Relaxed structures: P-43m Cu3TaTe4(100) on Cmcm Sr3Sn2O7(100)

2 cells of Cu3TaTe4(100) on 2 of Sr3Sn2O7(100), with [010] along [010]; the film is strained by −2.0% and −3.4% in the plane and +1.9% along its normal. The learned potential PET-MAD placed the film on the substrate, for up to three pairs of terminations. DFT then relaxed up to 6 Å on each side of the interface, with the rest of the substrate held and the rest of the film rigid, and the same atoms of each slab alone.

The interface (24 Cu, 56 O, 16 Sn, 24 Sr, 8 Ta and 32 Te atoms), relaxed in r2SCAN+rVV10:
160
Lattice="0 5.7909 0 -11.4182 0 0 0 0 57.6" pbc="T T F"
O -9.98 1.78 7.011
O -4.271 1.78 7.011
O -7.148 4.007 7.012
O -1.439 4.007 7.012
Sr -7.147 1.554 7.232
Sr -1.438 1.554 7.232
Sr -9.988 4.234 7.233
Sr -4.279 4.234 7.233
O -5.717 0.005 8.755
O -0.008 0.005 8.755
O -8.573 5.782 8.769
O -2.864 5.782 8.769
Sn -9.992 1.437 9.01
Sn -4.283 1.437 9.01
Sn -7.136 4.35 9.011
Sn -1.427 4.35 9.011
O -11.413 2.9 9.32
O -8.558 2.887 9.328
O -5.704 2.9 9.32
O -2.849 2.887 9.328
O -9.997 1.052 11.03
O -4.288 1.052 11.03
Sr -7.137 1.466 11.04
Sr -1.428 1.466 11.04
Sr -9.987 4.325 11.039
Sr -4.278 4.325 11.039
O -7.136 4.738 11.029
O -1.427 4.738 11.029
O -8.564 2.896 12.75
O -5.709 2.896 12.75
O -2.854 2.896 12.75
O 0 2.896 12.75
Sn -9.991 1.442 13.046
Sn -4.282 1.442 13.046
Sn -7.136 4.349 13.046
Sn -1.427 4.349 13.046
O -8.564 0 13.288
O -5.709 0 13.288
O -2.854 0 13.288
O 0 0 13.288
Sr -7.136 1.51 14.861
Sr -1.427 1.51 14.861
Sr -9.991 4.281 14.861
Sr -4.282 4.281 14.861
O -9.991 1.758 15.072
O -4.282 1.758 15.072
O -7.136 4.033 15.072
O -1.427 4.033 15.072
O -7.136 1.137 17.244
O -1.427 1.137 17.244
O -9.991 4.654 17.244
O -4.282 4.654 17.244
Sr -9.991 1.386 17.456
Sr -4.282 1.386 17.456
Sr -7.136 4.405 17.456
Sr -1.427 4.405 17.456
O -8.564 2.896 19.028
O -5.709 2.896 19.028
O -2.854 2.896 19.028
O 0 2.896 19.028
Sn -7.136 1.453 19.271
Sn -1.427 1.453 19.271
Sn -9.991 4.338 19.271
Sn -4.282 4.338 19.271
O -8.564 0 19.566
O -5.709 0 19.566
O -2.854 0 19.566
O 0 0 19.566
Sr -9.93 1.438 21.276
Sr -4.22 1.439 21.284
O -7.171 1.835 21.275
O -1.516 1.828 21.293
O -10.106 3.968 21.286
O -4.308 3.965 21.313
Sr -7.06 4.349 21.284
Sr -1.371 4.352 21.268
O -5.528 0.21 23.025
O -8.405 5.578 22.984
O -11.238 0.243 23.069
O -2.631 5.566 23.072
Sn -7.188 1.445 23.276
Sn -1.463 1.463 23.309
Sn -10.046 4.329 23.302
Sn -4.319 4.337 23.34
O -8.841 2.655 23.457
O -5.975 3.119 23.549
O -0.304 3.14 23.537
O -3.121 2.629 23.633
Sr -10.03 1.324 25.163
Sr -4.643 1.373 25.214
Sr -7.365 4.423 25.185
Sr -1.64 4.424 25.168
O -7.167 1.11 25.265
O -9.897 4.623 25.287
O -4.218 4.704 25.317
O -1.247 1.1 25.367
Cu -1.566 1.542 27.135
Te -6.008 3.248 28.334
Te -3.293 0.209 28.394
Te -8.926 0.275 28.371
Te -0.217 3.288 28.355
Ta -7.473 1.775 29.946
Cu -4.627 1.79 29.941
Ta -1.768 1.773 29.923
Cu -1.75 4.648 29.941
Cu -7.458 4.657 29.94
Cu -10.31 1.745 29.954
Te -5.961 0.251 31.509
Te -0.274 0.251 31.5
Te -8.98 3.3 31.513
Te -3.259 3.291 31.503
Cu -7.477 1.768 32.938
Cu -1.768 1.768 32.938
Te -8.977 0.251 34.38
Te -3.268 0.251 34.38
Te -5.973 3.286 34.379
Te -0.264 3.286 34.379
Cu -10.331 1.769 35.949
Ta -7.473 1.767 35.948
Cu -4.622 1.769 35.949
Ta -1.764 1.767 35.948
Cu -7.477 4.661 35.949
Cu -1.768 4.661 35.949
Te -5.973 0.246 37.518
Te -0.264 0.246 37.518
Te -8.98 3.284 37.516
Te -3.271 3.284 37.516
Cu -7.477 1.768 38.956
Cu -1.768 1.768 38.956
Te -8.977 0.251 40.398
Te -3.268 0.251 40.398
Te -5.973 3.286 40.397
Te -0.264 3.286 40.397
Cu -10.331 1.769 41.967
Ta -7.473 1.767 41.966
Cu -4.622 1.769 41.967
Ta -1.764 1.767 41.966
Cu -7.477 4.661 41.967
Cu -1.768 4.661 41.967
Te -5.973 0.246 43.536
Te -0.264 0.246 43.536
Te -8.98 3.284 43.533
Te -3.271 3.284 43.533
Cu -7.477 1.768 44.974
Cu -1.768 1.768 44.974
Te -8.975 0.239 46.396
Te -3.276 0.242 46.405
Te -5.973 3.296 46.393
Te -0.257 3.29 46.405
Ta -7.471 1.766 47.936
Cu -10.346 1.718 47.981
Cu -4.6 1.818 47.979
Ta -1.763 1.763 47.987
Cu -7.476 4.66 47.971
Cu -1.77 4.657 47.995
Te -5.913 0.203 49.528
Te -9.036 3.325 49.527
Te -0.32 0.281 49.593
Te -3.207 3.238 49.599
Cu -7.481 1.758 50.6

The strained slab of P-43m Cu3TaTe4(100) alone (24 Cu, 8 Ta and 32 Te atoms), relaxed in r2SCAN+rVV10:
64
Lattice="0 5.7909 0 -11.4182 0 0 0 0 38.4" pbc="T T F"
Cu -1.776 1.771 7.58
Te -3.344 0.205 8.639
Te -8.926 0.29 8.568
Te -6.038 3.249 8.567
Te -0.204 3.335 8.638
Cu -10.32 1.721 10.179
Ta -7.483 1.77 10.167
Cu -4.644 1.819 10.179
Ta -1.774 1.77 10.217
Cu -7.482 4.664 10.166
Cu -1.774 4.665 10.185
Te -5.971 0.251 11.745
Te -8.994 3.29 11.745
Te -0.271 0.24 11.759
Te -3.275 3.301 11.76
Cu -7.48 1.773 13.181
Cu -1.771 1.773 13.181
Te -8.98 0.255 14.623
Te -3.271 0.255 14.623
Te -5.975 3.291 14.621
Te -0.266 3.291 14.621
Cu -10.333 1.773 16.192
Ta -7.476 1.772 16.191
Cu -4.624 1.773 16.192
Ta -1.767 1.772 16.191
Cu -7.48 4.666 16.192
Cu -1.771 4.666 16.192
Te -5.976 0.251 17.761
Te -0.266 0.251 17.761
Te -8.982 3.289 17.758
Te -3.273 3.289 17.758
Cu -7.48 1.773 19.199
Cu -1.771 1.773 19.199
Te -8.98 0.255 20.641
Te -3.271 0.255 20.641
Te -5.975 3.291 20.639
Te -0.266 3.291 20.639
Cu -10.333 1.773 22.209
Ta -7.476 1.772 22.209
Cu -4.624 1.773 22.209
Ta -1.767 1.772 22.209
Cu -7.48 4.666 22.21
Cu -1.771 4.666 22.21
Te -5.976 0.251 23.779
Te -0.266 0.251 23.779
Te -8.982 3.289 23.776
Te -3.273 3.289 23.776
Cu -7.48 1.773 25.217
Cu -1.771 1.773 25.217
Te -8.978 0.243 26.639
Te -3.279 0.247 26.648
Te -5.975 3.301 26.635
Te -0.26 3.295 26.648
Cu -10.348 1.723 28.223
Ta -7.474 1.771 28.178
Cu -4.602 1.823 28.222
Ta -1.766 1.768 28.23
Cu -7.478 4.665 28.214
Cu -1.773 4.661 28.238
Te -5.915 0.208 29.771
Te -0.323 0.286 29.836
Te -3.209 3.242 29.841
Te -9.038 3.33 29.769
Cu -7.483 1.763 30.843
